Relaxed structures: F-43m LiAlGe(110) on F-43m SiC(110)

1 cell of LiAlGe(110) on 2 of SiC(110), with [1-10] along [001]; the film is strained by +3.4% and +3.4% in the plane and −1.0% along its normal. The learned potential PET-MAD placed the film on the substrate, for up to three pairs of terminations. DFT then relaxed up to 6 Å on each side of the interface, with the rest of the substrate held and the rest of the film rigid, and the same atoms of each slab alone.

The interface (11 Al, 24 C, 11 Ge, 11 Li and 24 Si atoms), relaxed in r2SCAN+rVV10:
81
Lattice="0 4.3503 0 -6.1523 0 0 0 0 53.76" pbc="T T F"
C -3.079 1.129 6.925
C -0.002 1.129 6.925
Si -4.618 1.952 7.162
Si -1.542 1.952 7.162
Si -3.077 0.003 8.394
Si -0.001 0.003 8.394
C -4.616 3.291 8.431
C -1.54 3.291 8.431
C -3.078 1.085 9.976
C -0.002 1.085 9.976
Si -4.616 2.173 10.002
Si -1.539 2.173 10.002
Si -3.077 0.003 11.516
Si -0.001 0.003 11.516
C -4.616 3.267 11.52
C -1.54 3.267 11.52
C -3.076 1.088 13.055
C 0 1.088 13.055
Si -4.614 2.175 13.055
Si -1.538 2.175 13.055
Si -3.076 0 14.593
Si 0 0 14.593
C -4.614 3.263 14.593
C -1.538 3.263 14.593
C -3.076 1.088 16.131
C 0 1.088 16.131
Si -4.614 2.175 16.131
Si -1.538 2.175 16.131
Si -3.076 0 17.669
Si 0 0 17.669
C -4.614 3.263 17.669
C -1.538 3.263 17.669
C -3.076 1.087 19.211
C 0 1.095 19.205
Si -4.608 2.179 19.207
Si -1.543 2.178 19.213
C -4.611 3.259 20.742
Si -6.151 4.34 20.72
Si -3.078 0.006 20.757
C -1.541 3.264 20.76
C -3.075 1.105 22.302
C -0.006 1.109 22.273
Si -4.608 2.178 22.309
Si -1.55 2.173 22.318
Si -6.137 4.146 23.541
C -4.627 3.28 23.783
Si -3.114 4.325 23.822
C -1.529 3.288 23.852
Li -4.565 2.748 25.773
Al -1.615 2.855 25.866
Ge -2.961 0.722 26.047
Ge -6.096 2.853 27.845
Al -4.621 0.677 27.908
Li -1.359 0.66 27.944
Ge -3.038 0.684 29.949
Li -4.537 2.858 29.936
Al -1.518 2.858 29.931
Al -4.579 0.683 32.022
Li -1.472 0.685 32.023
Ge -6.111 2.858 32.022
Ge -3.034 0.683 34.105
Li -4.548 2.86 34.105
Al -1.503 2.858 34.105
Al -4.579 0.683 36.187
Li -1.472 0.685 36.188
Ge -6.111 2.858 36.188
Ge -3.034 0.683 38.27
Li -4.548 2.86 38.271
Al -1.503 2.858 38.27
Al -4.579 0.683 40.353
Li -1.472 0.685 40.354
Ge -6.111 2.858 40.353
Ge -3.045 0.685 42.412
Li -4.547 2.861 42.424
Al -1.515 2.859 42.443
Li -1.421 0.688 44.465
Ge -6.045 2.86 44.547
Al -4.517 0.685 44.561
Al -1.892 2.864 46.115
Ge -3.041 0.683 46.645
Li -4.655 2.854 46.882

The strained slab of F-43m LiAlGe(110) alone (11 Al, 11 Ge and 11 Li atoms), relaxed in r2SCAN+rVV10:
33
Lattice="0 4.3503 0 -6.1523 0 0 0 0 34.56" pbc="T T F"
Li -4.642 2.88 6.56
Ge -3.042 0.705 6.798
Al -1.866 2.881 7.327
Al -4.519 0.705 8.903
Ge -6.038 2.88 8.9
Li -1.402 0.706 9.014
Ge -3.037 0.705 11.041
Li -4.546 2.88 11.028
Al -1.511 2.88 11.028
Al -4.571 0.704 13.114
Li -1.463 0.706 13.115
Ge -6.102 2.879 13.114
Ge -3.026 0.704 15.197
Li -4.539 2.881 15.198
Al -1.494 2.879 15.197
Al -4.571 0.704 17.28
Li -1.463 0.706 17.281
Ge -6.102 2.879 17.28
Ge -3.026 0.704 19.363
Li -4.539 2.881 19.363
Al -1.494 2.879 19.363
Al -4.571 0.704 21.445
Li -1.463 0.706 21.446
Ge -6.102 2.879 21.446
Ge -3.037 0.706 23.505
Li -4.538 2.882 23.516
Al -1.507 2.88 23.536
Li -1.413 0.708 25.557
Ge -6.037 2.881 25.639
Al -4.508 0.706 25.653
Al -1.883 2.885 27.207
Ge -3.033 0.704 27.737
Li -4.647 2.875 27.974
